Relaxed structures from a DFT study of an O vacancy near the interface of amorphous SiO2 on amorphous InGaZnO4

They can include metastable forms and reference structures, such as a clean host or a free molecule. Learned potentials proposed many of the starting structures, and made any amorphous part.

A periodic cell (Ga20In20O149Si35Zn20, charge +1, net moment 1 μB), relaxed in r2SCAN:
244
Lattice="11 0 0 0 11 0 0 0 26.3236" pbc="T T T"
O 6.901 4.494 0.019
Si 9.362 10.037 0.107
O 4.782 10.244 0.052
O 7.671 9.933 0.229
O 6.748 1.831 0.434
Zn 8.886 2.061 0.445
O 9.857 0.493 0.453
Zn 0.468 5.708 0.523
O 1.556 7.411 0.547
O 4.669 3.686 0.598
O 2.12 2.448 0.705
Ga 6.29 0.088 0.772
O 2.152 10.375 0.848
O 9.571 5.977 0.928
In 5.42 5.746 0.981
O 6.624 7.444 1.142
O 10.057 8.98 1.154
In 8.643 7.532 1.784
Zn 2.968 3.805 1.936
Ga 0.889 8.631 1.926
O 9.095 3.18 2.013
In 1.874 0.94 2.193
O 1.036 4.648 2.164
O 6.013 10.7 2.543
O 4.192 5.348 2.677
Ga 10.688 3.492 2.816
Zn 4.574 9.288 2.755
O 2.689 8.371 2.874
Zn 7.802 2.413 3.134
O 10.912 7.423 3.135
O 5.939 2.705 3.169
O 0.688 10.16 3.164
O 0.451 1.931 3.405
O 3.1 2.452 3.421
O 3.48 10.841 3.41
O 8.112 8.519 3.518
O 6.91 5.463 3.639
Ga 5.43 4.372 3.738
Zn 0.734 5.811 3.804
Zn 3.59 6.904 3.816
Zn 7.482 10.275 3.825
O 8.521 0.891 4.098
In 5.024 1.082 4.065
Ga 2.201 9.754 4.182
O 10.298 4.429 4.439
O 5.069 8.169 4.388
Zn 6.764 7.289 4.491
In 10.549 0.448 4.65
In 9.783 8.036 4.805
O 2.263 6.045 4.988
Ga 2.416 2.059 5.104
In 8.319 4.873 5.184
O 1.614 0.409 5.438
O 4.657 4.515 5.412
O 6.36 10.847 5.408
O 7.147 3.192 5.613
O 8.288 6.852 5.64
O 2.423 8.88 5.736
O 9.928 9.792 5.842
O 4.126 1.736 5.881
O 1.716 3.408 6.237
Zn 10.73 3.52 6.241
O 10.988 6.928 6.221
Zn 5.369 9.238 6.157
In 7.854 1.309 6.253
O 9.997 1.726 6.294
Ga 3.018 4.802 6.255
Ga 1.773 7.349 6.485
Ga 5.559 3.477 6.718
O 9.281 4.632 7.196
O 6.169 7.826 7.271
In 2.001 10.33 7.293
O 3.058 6.293 7.426
Ga 4.419 0.926 7.636
O 6.037 1.794 7.614
O 4.233 10.084 7.567
Ga 10.048 6.282 7.701
Zn 10.242 9.206 7.683
O 3.83 3.764 7.801
O 6.331 4.851 7.783
Zn 4.986 6.485 7.927
O 1.366 8.409 8.129
O 2.665 1.127 8.251
Zn 10.267 1.422 8.298
O 8.385 2.091 8.404
Ga 2.248 2.897 8.437
O 9.12 7.751 8.401
O 0.196 10.731 8.381
Ga 7.885 4.006 8.54
Ga 7.286 7.876 8.713
O 0.43 2.973 8.819
O 0.471 5.75 8.787
In 2.2 6.89 9.448
Ga 6.747 1.509 9.46
O 4.24 7.7 9.496
O 6.986 9.495 9.535
O 4.997 0.75 9.744
Zn 4.803 4.034 9.656
O 8.953 4.924 9.83
In 4.779 9.659 9.766
O 6.617 3.353 9.928
Ga 10.758 4.351 9.875
Zn 0.926 9.748 10.096
O 3.078 3.045 10.182
O 6.629 6.702 10.239
O 3.717 5.524 10.496
O 2.819 10.174 10.771
O 7.697 0.906 10.934
O 10.368 10.614 10.859
In 3.16 1.178 11.017
In 8.423 9.924 10.986
O 1.381 8.044 11.054
Ga 8.08 5.973 11.162
Ga 4.911 6.849 11.173
O 9.878 2.784 11.404
O 0.656 5.025 11.365
Zn 2.513 4.324 11.518
O 9.123 7.385 11.666
In 7.799 2.833 11.828
Ga 10.645 1.124 11.898
O 1.345 1.786 12.042
O 4.857 8.615 11.973
O 5.761 2.615 12.374
In 0.191 6.991 12.387
O 7.539 4.826 12.476
In 2.764 9.017 12.733
Zn 10.783 3.959 12.756
O 7.66 9.592 12.868
O 4.627 5.862 13.018
O 3.668 1.159 13.07
O 9.967 0.194 13.415
O 2.542 4.272 13.447
O 2.241 6.971 13.384
Si 5.165 1.625 13.547
Zn 8.578 7.98 13.538
Ga 5.827 9.287 13.509
O 5.999 0.231 13.684
O 10.256 5.605 13.675
O 10.463 8.518 13.692
O 1.421 10.281 13.715
Zn 7.958 0.33 13.828
In 5.944 4.331 13.872
Si 3.196 5.739 13.874
O 8.289 2.25 13.99
In 2.018 2.129 14.058
Si 10.891 10.014 14.132
O 10.93 2.756 14.215
O 6.696 7.817 14.344
O 4.141 9.28 14.479
O 5.094 2.632 14.782
Si 9.51 2.661 15.013
Si 9.796 5.571 15.229
O 8.698 6.769 15.432
O 6.434 5.371 15.506
O 3.517 5.71 15.46
O 9.139 4.138 15.571
Si 7.038 6.822 15.598
O 10.441 10.156 15.696
O 2.129 2.127 16.035
O 0.094 5.798 16.138
Si 4.092 9.754 16.057
O 9.712 1.644 16.244
O 5.435 10.622 16.272
O 2.791 10.615 16.439
O 7.939 10.82 16.441
Si 9.542 0.088 16.658
Si 3.65 5.167 16.997
O 6.647 7.513 16.998
O 4.458 3.793 17.073
O 4.203 8.517 17.077
Si 6.556 0.226 17.244
Si 2.513 1.064 17.158
O 6.358 1.826 17.38
O 2.145 4.994 17.589
Si 0.636 5.569 17.634
Si 5.017 2.572 17.944
Si 5.267 7.574 17.852
O 3.841 1.46 18.015
O 4.494 6.171 17.952
O 1.318 0.935 18.237
O 9.953 10.806 18.181
O 0.634 7.039 18.31
O 10.637 4.59 18.459
O 6.51 10.58 18.729
Si 10.957 0.739 19.059
O 10.117 2.107 19.264
O 5.752 8.131 19.301
O 5.417 3.119 19.424
O 2.662 8.156 19.628
Si 10.37 3.622 19.729
Si 1.225 7.415 19.751
Si 5.909 9.643 19.901
O 3.151 3.982 20.413
O 4.394 10.013 20.362
O 0.29 0.06 20.477
O 0.223 8.419 20.525
O 1.435 6.058 20.592
O 0.677 3.559 20.66
Si 4.733 3.858 20.671
O 9.128 4.151 20.655
O 5.252 5.384 20.875
Si 3.38 8.876 20.898
Si 1.823 4.579 21.085
O 6.781 9.766 21.249
Si 0.646 9.757 21.349
O 2.221 9.638 21.73
O 4.087 7.701 21.785
O 4.985 3.022 22.035
Si 5.026 6.42 22.094
Si 8.844 3.964 22.238
O 6.504 6.948 22.438
O 7.561 3.03 22.502
O 1.967 4.672 22.687
O 10.855 9.828 22.735
O 6.099 0.821 22.847
O 8.925 8.027 22.842
Si 6.783 10.355 22.779
O 10.193 3.402 22.928
Si 6.138 2.418 22.986
O 8.569 5.392 23.027
O 8.359 10.601 23.116
Si 7.881 6.87 23.229
O 4.391 5.569 23.355
Si 9.459 9.463 23.41
O 6.116 9.36 23.844
Si 2.95 5.017 23.906
O 5.824 2.843 24.528
Si 10.595 3.381 24.499
O 0.759 2.291 24.755
O 2.997 3.642 24.792
O 2.359 6.279 24.755
O 7.604 6.898 24.84
O 9.711 9.382 24.995
O 3.003 0.861 25.134
O 10.918 4.854 25.134
O 2.841 9.023 25.105
O 9.136 3.099 25.21
Si 2.252 2.311 25.407
In 8.71 5.189 25.584
In 6.171 8.409 25.626
Si 2.759 7.51 25.736
Si 3.175 10.418 25.909
Si 5.971 3.158 26.105
O 4.311 7.213 26.209

A periodic cell (Ga20In20O149Si35Zn20, charge +2), relaxed in r2SCAN:
244
Lattice="11 0 0 0 11 0 0 0 26.3236" pbc="T T T"
O 6.886 4.499 0.043
Si 9.357 10.05 0.131
O 4.746 10.235 0.11
O 7.663 9.929 0.241
O 6.74 1.838 0.469
Zn 8.899 2.076 0.481
O 9.832 0.49 0.572
O 4.664 3.68 0.644
Zn 0.456 5.705 0.551
O 1.538 7.404 0.581
O 2.092 2.446 0.746
Ga 6.279 0.088 0.775
O 2.106 10.354 0.877
In 5.401 5.749 0.988
O 9.559 5.97 0.972
O 10.052 8.96 1.149
O 6.595 7.452 1.174
In 8.623 7.536 1.792
Ga 0.869 8.648 1.936
Zn 2.974 3.796 1.963
O 9.138 3.201 2.057
In 1.847 0.931 2.215
O 1.049 4.67 2.214
O 5.999 10.706 2.549
O 4.203 5.352 2.714
Zn 4.553 9.292 2.744
Ga 10.715 3.521 2.885
O 2.675 8.368 2.888
Zn 7.818 2.44 3.129
O 10.916 7.463 3.211
O 0.656 10.177 3.197
O 5.973 2.706 3.276
O 3.121 2.442 3.444
O 3.447 10.83 3.426
O 0.485 1.963 3.48
O 8.125 8.519 3.526
O 6.947 5.454 3.651
Ga 5.45 4.39 3.757
Zn 0.752 5.854 3.835
Zn 3.572 6.909 3.841
Zn 7.497 10.277 3.797
O 8.5 0.922 4.109
In 5.001 1.064 4.068
Ga 2.171 9.737 4.195
O 5.066 8.159 4.385
O 10.338 4.46 4.522
Zn 6.771 7.295 4.46
In 10.528 0.506 4.693
In 9.781 8.073 4.882
O 2.275 6.034 5.033
Ga 2.403 2.022 5.11
In 8.363 4.9 5.199
O 4.722 4.513 5.449
O 6.33 10.811 5.359
O 1.575 0.39 5.476
O 8.267 6.875 5.654
O 2.396 8.844 5.739
O 7.253 3.243 5.779
O 9.66 9.907 5.795
O 4.098 1.659 5.896
Zn 5.364 9.227 6.135
In 7.825 1.192 6.234
Ga 3.057 4.765 6.246
O 9.947 1.841 6.332
O 1.739 3.386 6.258
O 10.985 6.98 6.321
Zn 10.75 3.591 6.37
Ga 1.782 7.338 6.579
Ga 5.613 3.464 6.752
O 9.217 4.758 7.315
O 6.163 7.836 7.29
In 2.053 10.277 7.3
O 3.048 6.205 7.463
O 6.115 1.792 7.569
O 4.268 10.066 7.563
Ga 4.489 0.91 7.66
Zn 9.589 9.727 7.734
O 3.865 3.669 7.76
Ga 10.091 6.425 7.859
Zn 4.917 6.557 7.943
O 6.156 4.902 7.98
O 8.421 0.531 8.225
Zn 10.34 1.345 8.237
O 2.714 1.077 8.329
O 1.613 8.365 8.25
O 0.233 10.636 8.262
Ga 2.254 2.859 8.374
O 9.068 7.904 8.441
Ga 7.841 4.397 8.603
O 0.411 2.979 8.704
Ga 7.229 7.892 8.761
O 0.464 5.723 8.888
Ga 6.996 1.134 9.411
In 2.251 6.774 9.514
O 4.268 7.663 9.544
Zn 4.912 3.935 9.559
O 5.126 0.702 9.684
O 7.021 3.09 9.673
O 6.946 9.457 9.669
In 4.765 9.629 9.8
O 9.001 5.103 9.894
Zn 0.944 9.577 9.925
Ga 10.753 4.228 10.009
O 3.109 3.043 10.124
O 6.673 6.697 10.263
O 3.888 5.441 10.472
O 10.419 10.477 10.739
O 2.838 10.134 10.752
In 3.13 1.15 10.87
O 9.9 2.752 11.047
In 8.526 9.715 11.026
O 7.848 0.799 11.077
O 1.443 8.004 11.069
Ga 8.127 6.071 11.247
Ga 4.961 6.833 11.205
O 0.758 4.993 11.394
Zn 2.686 4.301 11.513
Ga 10.591 1.105 11.642
In 7.873 2.88 11.701
O 9.141 7.506 11.697
O 1.312 1.661 11.916
O 4.878 8.606 11.988
O 5.774 2.647 12.178
O 7.529 4.843 12.43
In 0.218 7.008 12.368
In 2.792 9.042 12.708
O 3.673 1.182 12.914
O 7.667 9.542 12.898
O 4.644 5.906 13.021
Zn 0.491 4.138 13.14
O 9.977 0.207 13.234
Zn 7.923 0.422 13.435
Si 5.171 1.664 13.371
O 2.496 4.414 13.424
O 2.263 7.077 13.43
O 5.975 0.252 13.532
Ga 5.825 9.313 13.527
O 10.335 5.644 13.674
Zn 8.61 8.037 13.686
O 10.519 8.548 13.658
O 8.298 2.291 13.813
In 5.984 4.343 13.836
O 1.412 10.361 13.759
Si 3.215 5.832 13.887
In 1.856 1.504 13.988
O 10.947 2.656 14.126
Si 10.833 10.068 14.066
O 6.648 7.859 14.426
O 4.111 9.346 14.464
O 5.166 2.636 14.636
Si 9.493 2.655 14.876
Si 9.798 5.579 15.205
O 9.14 4.134 15.438
O 8.69 6.779 15.382
O 6.448 5.363 15.487
O 3.529 5.774 15.468
Si 7.017 6.821 15.626
O 10.332 10.211 15.597
O 2.203 2.031 15.87
O 9.603 1.66 16.135
Si 4.086 9.76 16.066
O 0.06 5.773 16.162
O 5.397 10.678 16.251
O 2.76 10.566 16.501
O 7.886 10.79 16.539
Si 9.466 0.122 16.62
O 4.46 3.806 17.01
Si 3.642 5.179 16.989
O 4.261 8.498 17.04
Si 2.511 1.074 17.116
O 6.681 7.438 17.071
Si 6.503 0.247 17.271
O 6.339 1.853 17.39
O 2.133 4.97 17.562
Si 0.625 5.543 17.652
Si 4.997 2.608 17.93
Si 5.274 7.555 17.882
O 3.817 1.498 17.985
O 4.469 6.166 17.975
O 9.993 10.839 18.106
O 1.285 1.078 18.161
O 0.626 7.013 18.323
O 10.632 4.565 18.482
O 6.391 10.613 18.758
Si 10.962 0.773 19.012
O 10.075 2.1 19.286
O 5.718 8.14 19.329
O 5.366 3.17 19.411
O 2.626 8.115 19.673
Si 10.35 3.609 19.76
Si 1.175 7.398 19.779
Si 5.84 9.655 19.933
O 0.355 0.053 20.392
O 3.125 4.04 20.436
O 4.324 9.998 20.405
O 0.166 8.422 20.516
O 1.34 6.05 20.647
O 0.66 3.531 20.69
Si 4.706 3.891 20.681
O 9.114 4.156 20.686
O 5.254 5.403 20.909
Si 3.329 8.849 20.943
Si 1.78 4.579 21.122
Si 0.607 9.766 21.321
O 6.719 9.78 21.279
O 4.055 7.691 21.836
O 2.158 9.595 21.772
O 4.961 3.04 22.038
Si 5.008 6.421 22.138
Si 8.821 3.975 22.267
O 7.533 3.048 22.538
O 6.476 6.961 22.506
O 1.938 4.654 22.726
O 10.768 9.913 22.673
Si 6.715 10.37 22.808
O 6.039 0.84 22.868
O 8.902 8.055 22.89
Si 6.102 2.436 23.002
O 10.167 3.407 22.962
O 8.556 5.406 23.063
O 8.283 10.619 23.165
Si 7.87 6.885 23.268
O 4.369 5.555 23.39
Si 9.421 9.512 23.418
Si 2.927 5.006 23.936
O 6.039 9.385 23.883
Si 10.573 3.38 24.528
O 5.792 2.849 24.553
O 0.732 2.285 24.797
O 2.974 3.637 24.837
O 2.335 6.266 24.79
O 7.606 6.916 24.886
O 9.74 9.473 24.998
O 2.815 9.015 25.135
O 2.975 0.854 25.183
O 9.115 3.099 25.244
O 10.898 4.851 25.172
Si 2.226 2.307 25.444
In 8.7 5.196 25.61
In 6.147 8.406 25.641
Si 2.735 7.501 25.761
Si 3.143 10.406 25.943
Si 5.959 3.159 26.128
O 4.289 7.21 26.235

A periodic cell (Ga20In20O149Si35Zn20), relaxed in r2SCAN:
244
Lattice="11 0 0 0 11 0 0 0 26.3236" pbc="T T T"
Si 9.312 10.062 0.15
O 7.618 9.938 0.264
O 4.695 10.255 0.295
O 6.693 1.823 0.441
O 9.77 0.523 0.531
O 1.56 7.437 0.515
Zn 8.821 2.118 0.628
O 4.614 3.686 0.572
Zn 0.451 5.758 0.557
O 2.097 2.493 0.715
O 1.971 10.373 0.781
Ga 6.297 0.098 0.887
In 5.405 5.747 0.907
O 9.554 5.995 0.986
O 6.637 7.427 1.17
O 10.005 8.982 1.168
Zn 2.952 3.888 1.943
In 8.628 7.519 1.935
Ga 0.888 8.697 1.886
In 1.736 0.969 2.127
O 9.031 3.255 2.166
O 1.055 4.726 2.184
O 4.273 5.42 2.654
Zn 4.594 9.382 2.663
O 6.115 10.819 2.722
O 2.671 8.467 2.822
Ga 10.674 3.613 2.854
O 6.047 2.977 3.07
O 10.935 7.46 3.095
O 0.672 10.216 3.168
O 3.453 10.955 3.187
O 0.399 2.001 3.329
O 3.092 2.579 3.43
Zn 7.862 2.508 3.482
In 4.905 1.389 3.689
Zn 3.622 6.996 3.675
O 8.141 8.536 3.692
Ga 5.565 4.6 3.763
O 7.04 5.687 3.896
Zn 0.794 5.898 3.883
Ga 2.244 9.868 4.124
Zn 7.456 10.271 4.17
O 8.53 0.883 4.284
O 5.094 8.259 4.269
O 10.382 4.514 4.508
In 10.63 0.582 4.678
In 9.939 8.203 4.793
O 2.418 6.136 4.933
Zn 6.81 7.42 4.856
Ga 2.602 2.161 5.179
In 8.427 4.957 5.348
O 1.768 0.513 5.353
O 4.787 4.532 5.428
O 7.325 3.162 5.576
O 4.37 1.687 5.743
O 2.637 8.964 5.682
O 8.574 6.966 5.915
O 10.51 9.845 5.857
O 0.129 6.964 6.087
Zn 4.683 8.858 6.117
O 1.926 3.53 6.263
Zn 10.918 3.674 6.334
Ga 3.196 4.976 6.274
O 7.42 10.303 6.257
In 8.091 1.339 6.448
O 10.206 1.853 6.362
Ga 1.833 7.461 6.453
Ga 5.719 3.521 6.726
O 6.132 7.785 6.928
In 2.05 10.503 7.234
O 9.438 4.726 7.294
O 2.972 6.385 7.439
Ga 9.896 6.614 7.485
Ga 7.461 8.95 7.538
O 4.256 10.114 7.547
Ga 4.574 0.935 7.572
O 6.184 1.806 7.607
O 6.64 4.883 7.683
O 4.054 3.89 7.849
Zn 10.485 9.466 7.77
O 2.819 1.303 8.047
O 1.448 8.614 8.076
O 9.097 8.229 8.228
Zn 10.455 1.648 8.401
Ga 2.424 3.041 8.402
Zn 5.742 6.575 8.43
O 8.526 2.11 8.502
O 0.411 10.998 8.502
Ga 8.003 3.977 8.597
O 0.588 3.291 8.717
O 0.265 6.237 8.788
O 6.92 9.588 9.225
In 2.261 6.993 9.38
Ga 6.785 1.427 9.509
O 4.344 7.673 9.467
O 5.006 0.744 9.702
Ga 10.786 4.7 9.651
In 4.795 9.637 9.736
Zn 4.836 4.081 9.78
O 6.636 3.298 9.912
O 8.943 4.877 9.936
Zn 1.008 9.771 10.11
O 3.129 3.041 10.201
O 6.338 6.273 10.4
O 3.526 5.563 10.525
In 8.408 9.558 10.706
O 2.876 10.164 10.758
O 10.309 10.391 10.801
O 7.701 0.747 10.987
In 3.199 1.168 11.022
O 1.415 8.042 11.071
Ga 7.961 5.909 11.182
O 0.576 5.016 11.298
Ga 4.773 6.754 11.304
O 9.813 2.599 11.37
Zn 2.399 4.29 11.495
O 9.029 7.356 11.557
Ga 10.575 0.958 11.781
In 7.774 2.802 11.787
O 1.293 1.619 11.955
O 4.759 8.525 12.018
O 5.719 2.552 12.341
In 0.158 6.936 12.328
Zn 10.647 3.869 12.61
O 7.577 4.757 12.566
O 7.513 9.438 12.59
In 2.713 8.957 12.75
O 3.63 1.148 13.095
O 4.556 5.754 13.056
Zn 7.899 0.275 13.246
O 9.915 0.091 13.337
O 2.447 4.188 13.428
O 2.179 6.892 13.387
Si 5.151 1.572 13.543
Zn 8.508 7.976 13.461
Ga 5.77 9.238 13.489
O 5.962 0.153 13.617
O 10.23 5.532 13.617
O 10.388 8.431 13.637
O 1.354 10.197 13.736
O 8.214 2.128 13.894
In 5.958 4.268 13.897
Si 3.106 5.64 13.881
In 1.892 2.035 13.99
O 10.85 2.691 14.128
Si 10.808 9.929 14.097
O 6.724 7.867 14.399
O 4.094 9.246 14.495
O 5.167 2.56 14.795
Si 9.424 2.546 14.913
Si 9.743 5.459 15.164
O 8.672 6.668 15.424
O 9.041 4.034 15.46
O 6.327 5.402 15.501
O 3.409 5.64 15.468
Si 7.028 6.806 15.615
O 10.323 10.052 15.647
O 2.123 2.071 15.965
O 0.03 5.634 16.114
Si 4.054 9.728 16.066
O 9.639 1.551 16.164
O 5.372 10.632 16.277
O 2.736 10.56 16.471
Si 9.468 0.009 16.63
O 7.878 10.717 16.58
Si 3.592 5.125 17.001
O 6.645 7.468 17.037
Si 2.48 1.042 17.125
O 4.42 3.762 17.062
O 4.197 8.489 17.082
Si 6.493 0.192 17.28
O 6.33 1.799 17.413
O 2.095 4.948 17.621
Si 0.568 5.479 17.619
Si 4.979 2.545 17.938
O 4.447 6.136 17.941
Si 5.243 7.53 17.856
O 3.801 1.437 17.995
O 9.986 10.75 18.131
O 1.287 0.987 18.213
O 0.525 6.964 18.276
O 10.593 4.502 18.476
O 6.369 10.567 18.776
Si 10.941 0.701 19.025
O 10.06 2.035 19.288
O 5.691 8.083 19.321
O 5.353 3.1 19.423
O 2.551 8.062 19.622
Si 1.095 7.354 19.724
Si 10.338 3.544 19.755
Si 5.797 9.599 19.925
O 0.305 0.008 20.431
O 3.121 4.056 20.418
O 4.267 9.936 20.361
O 0.104 8.38 20.489
O 1.262 6.006 20.591
O 0.659 3.475 20.676
Si 4.697 3.857 20.67
O 9.11 4.086 20.689
O 5.293 5.353 20.886
Si 3.278 8.778 20.889
Si 1.755 4.56 21.089
Si 0.564 9.7 21.325
O 6.648 9.719 21.288
O 2.12 9.508 21.749
O 4.021 7.62 21.763
O 4.923 3.006 22.03
Si 5.008 6.384 22.097
Si 8.802 3.932 22.27
O 7.505 3.012 22.526
O 6.456 6.963 22.483
O 1.913 4.676 22.687
O 10.761 9.836 22.7
O 6.014 0.81 22.834
Si 6.687 10.341 22.802
O 8.877 8.024 22.887
Si 6.072 2.405 22.989
O 10.129 3.369 23
O 8.528 5.38 23.009
O 8.268 10.588 23.107
O 4.368 5.521 23.341
Si 7.848 6.846 23.252
Si 9.388 9.479 23.424
Si 2.913 5.019 23.893
O 6.026 9.392 23.915
O 5.759 2.818 24.529
Si 10.56 3.367 24.567
O 2.35 6.311 24.713
O 0.742 2.28 24.781
O 2.959 3.652 24.783
O 7.585 6.869 24.863
O 9.66 9.463 25.009
O 2.88 9.051 25.108
O 3.018 0.878 25.191
O 10.899 4.855 25.167
O 9.132 3.088 25.329
Si 2.238 2.325 25.425
In 8.7 5.19 25.657
Si 2.762 7.526 25.708
In 6.2 8.406 25.669
Si 3.133 10.427 25.967
Si 5.921 3.138 26.105
O 4.317 7.217 26.166
O 6.863 4.473 26.315

A periodic cell (Ga20In20O149Si35Zn20, charge +1, net moment 1 μB), relaxed in r2SCAN:
244
Lattice="11 0 0 0 11 0 0 0 26.3236" pbc="T T T"
O 6.883 4.524 0.002
Si 9.323 10.065 0.126
O 4.739 10.267 0.13
O 7.628 9.944 0.203
O 6.728 1.867 0.416
O 9.772 0.529 0.493
O 1.542 7.45 0.526
Zn 8.854 2.132 0.568
O 4.649 3.719 0.581
Zn 0.44 5.758 0.587
O 2.148 2.489 0.741
Ga 6.29 0.133 0.76
O 2.084 10.405 0.846
In 5.394 5.773 0.915
O 9.532 6.012 0.977
O 6.592 7.474 1.167
O 10 9.014 1.196
In 8.592 7.553 1.857
Ga 0.916 8.691 1.9
Zn 3.006 3.851 1.975
O 9.075 3.225 2.149
In 1.907 0.987 2.216
O 1.069 4.702 2.199
O 6.086 10.766 2.538
O 4.304 5.377 2.681
Zn 4.647 9.34 2.678
O 2.747 8.423 2.82
Ga 10.712 3.565 2.862
O 10.988 7.443 3.09
O 6.008 2.798 3.172
O 0.733 10.184 3.198
O 3.539 10.901 3.348
O 0.459 1.971 3.363
Zn 7.866 2.434 3.369
O 3.144 2.505 3.451
Zn 3.691 6.964 3.746
O 8.138 8.489 3.659
Ga 5.548 4.467 3.779
O 7.008 5.589 3.893
Zn 0.818 5.868 3.886
Zn 7.467 10.26 3.872
In 5.07 1.16 4.042
Ga 2.29 9.786 4.137
O 8.572 0.834 4.202
O 5.147 8.216 4.289
O 10.384 4.474 4.506
In 10.642 0.544 4.68
In 9.94 8.142 4.752
O 2.431 6.108 4.944
Zn 6.834 7.352 4.861
Ga 2.548 2.16 5.17
In 8.412 4.872 5.316
O 1.723 0.512 5.428
O 4.764 4.535 5.446
O 6.292 10.87 5.37
O 7.267 3.13 5.601
O 2.661 8.981 5.71
O 8.608 6.876 5.846
O 10.191 9.845 5.837
O 4.247 1.812 5.915
Zn 5.081 9.284 6.003
O 0.182 7.003 6.072
In 7.93 1.235 6.337
O 10.088 1.798 6.33
O 1.868 3.516 6.285
Zn 10.873 3.586 6.332
Ga 3.17 4.937 6.304
Ga 1.917 7.456 6.443
Ga 5.662 3.508 6.746
O 6.257 7.907 6.949
O 9.426 4.675 7.26
In 2.096 10.471 7.273
O 3.024 6.369 7.448
Ga 9.979 6.51 7.438
O 6.148 1.808 7.638
O 4.274 10.139 7.586
Ga 4.517 0.972 7.682
O 6.589 4.897 7.683
Zn 10.502 9.386 7.709
Ga 7.604 8.834 7.798
O 4.002 3.869 7.885
O 1.454 8.582 8.068
O 2.761 1.252 8.234
O 9.228 8.053 8.268
Zn 10.369 1.568 8.35
Ga 2.374 3.02 8.447
Zn 5.686 6.611 8.386
O 8.477 2.116 8.458
O 0.361 10.932 8.464
Ga 7.972 3.984 8.587
O 0.354 6.096 8.718
O 0.533 3.198 8.751
In 2.255 6.977 9.374
O 6.946 9.362 9.446
Ga 6.788 1.482 9.482
O 4.338 7.679 9.467
O 5.021 0.732 9.729
Ga 10.773 4.642 9.667
Zn 4.828 4.114 9.81
In 4.798 9.632 9.782
O 6.627 3.323 9.926
O 8.936 4.911 9.893
Zn 0.966 9.775 10.113
O 3.119 3.069 10.235
O 6.301 6.214 10.393
O 3.497 5.588 10.546
O 2.852 10.16 10.763
O 7.67 0.753 10.925
In 8.386 9.693 10.931
O 10.312 10.446 10.851
In 3.157 1.173 11.004
O 1.378 8.041 11.043
Ga 7.938 5.888 11.182
O 0.542 5.022 11.308
Ga 4.773 6.764 11.309
O 9.776 2.61 11.414
Zn 2.372 4.313 11.52
O 8.968 7.352 11.623
In 7.745 2.723 11.847
Ga 10.572 0.995 11.857
O 1.283 1.664 11.974
O 4.785 8.555 12.008
O 5.7 2.553 12.347
In 0.137 6.958 12.329
Zn 10.592 3.905 12.633
O 7.587 4.717 12.564
In 2.713 8.974 12.747
O 7.579 9.509 12.828
O 3.605 1.142 13.075
O 4.562 5.774 13.057
O 9.913 0.112 13.405
O 2.448 4.221 13.447
O 2.188 6.918 13.368
Si 5.112 1.579 13.542
Zn 8.506 7.913 13.541
Ga 5.763 9.239 13.529
O 10.233 5.563 13.641
O 5.936 0.175 13.658
Zn 7.906 0.252 13.733
O 10.395 8.445 13.656
O 1.357 10.207 13.728
In 5.947 4.273 13.898
Si 3.113 5.674 13.888
In 1.909 2.088 14.005
O 8.212 2.157 14.003
O 10.853 2.725 14.138
Si 10.824 9.935 14.128
O 6.632 7.779 14.376
O 4.08 9.247 14.498
O 5.097 2.582 14.781
Si 9.46 2.595 14.977
Si 9.756 5.509 15.191
O 8.647 6.702 15.4
O 9.087 4.079 15.525
O 6.359 5.338 15.538
O 3.425 5.681 15.473
Si 6.991 6.776 15.618
O 10.357 10.065 15.688
O 2.096 2.082 15.981
O 0.032 5.737 16.135
Si 4.045 9.73 16.073
O 9.708 1.584 16.207
O 5.383 10.613 16.269
O 2.736 10.575 16.466
O 7.891 10.792 16.469
Si 9.496 0.04 16.648
Si 3.589 5.146 17.007
O 6.628 7.466 17.028
Si 2.465 1.048 17.135
O 4.4 3.773 17.06
O 4.186 8.496 17.092
Si 6.505 0.209 17.248
O 6.312 1.81 17.384
O 2.089 4.972 17.613
Si 0.575 5.538 17.635
Si 4.966 2.557 17.933
Si 5.238 7.542 17.868
O 3.789 1.447 17.999
O 4.445 6.146 17.956
O 1.264 0.964 18.213
O 9.928 10.784 18.172
O 0.566 7.016 18.301
O 10.586 4.563 18.479
O 6.446 10.564 18.734
Si 10.918 0.731 19.047
O 10.062 2.087 19.285
O 5.716 8.106 19.318
O 5.365 3.115 19.41
O 2.6 8.12 19.627
Si 1.153 7.395 19.743
Si 10.338 3.597 19.753
Si 5.855 9.626 19.907
O 3.126 4.021 20.419
O 4.333 9.986 20.354
O 0.277 0.048 20.457
O 0.159 8.41 20.516
O 1.343 6.04 20.595
O 0.657 3.524 20.671
Si 4.707 3.866 20.662
O 9.118 4.143 20.7
O 5.259 5.38 20.871
Si 3.326 8.844 20.889
Si 1.78 4.576 21.089
Si 0.6 9.744 21.339
O 6.721 9.767 21.259
O 2.169 9.598 21.732
O 4.051 7.678 21.774
O 4.965 3.025 22.02
Si 5.01 6.415 22.087
Si 8.827 3.965 22.281
O 6.479 6.959 22.45
O 7.545 3.028 22.532
O 1.933 4.679 22.691
O 10.805 9.846 22.722
Si 6.731 10.36 22.786
O 6.059 0.831 22.856
O 8.902 8.032 22.877
Si 6.107 2.428 22.986
O 10.169 3.415 22.996
O 8.539 5.396 23.065
O 8.305 10.593 23.138
Si 7.852 6.877 23.248
O 4.373 5.561 23.345
Si 9.427 9.478 23.429
Si 2.924 5.038 23.898
O 6.043 9.379 23.854
O 5.78 2.868 24.52
Si 10.578 3.407 24.567
O 2.344 6.322 24.722
O 0.744 2.319 24.822
O 2.972 3.679 24.805
O 7.569 6.92 24.86
O 9.711 9.426 25.014
O 2.826 9.066 25.105
O 2.998 0.897 25.167
O 10.906 4.891 25.184
O 9.132 3.132 25.3
Si 2.249 2.349 25.443
In 8.704 5.233 25.61
In 6.159 8.439 25.635
Si 2.739 7.543 25.71
Si 3.144 10.448 25.933
Si 5.951 3.184 26.093
O 4.294 7.245 26.181
